Relaxed crystal structures

CoV2O6 (P-1), relaxed in r2SCAN+U:
{"group": "P-1", "cell": {"a": 4.799, "b": 7.198, "c": 8.866, "alpha": 102.11, "beta": 90.15, "gamma": 93.88}, "sites": [["Co", "1a", 0, 0, 0], ["Co", "2i", 0.0137, 0.0143, 0.6671], ["V", "2i", 0.1196, 0.5823, 0.7632], ["V", "2i", 0.4545, 0.7121, 0.1066], ["V", "2i", 0.4583, 0.7122, 0.4687], ["O", "2i", 0.1076, 0.8211, 0.8009], ["O", "2i", 0.172, 0.8446, 0.1405], ["O", "2i", 0.173, 0.8438, 0.48], ["O", "2i", 0.2029, 0.5237, 0.2536], ["O", "2i", 0.2981, 0.5252, 0.5858], ["O", "2i", 0.2976, 0.5273, 0.9224], ["O", "2i", 0.3412, 0.1686, 0.3936], ["O", "2i", 0.3443, 0.1676, 0.9897], ["O", "2i", 0.3654, 0.2171, 0.7011]]}
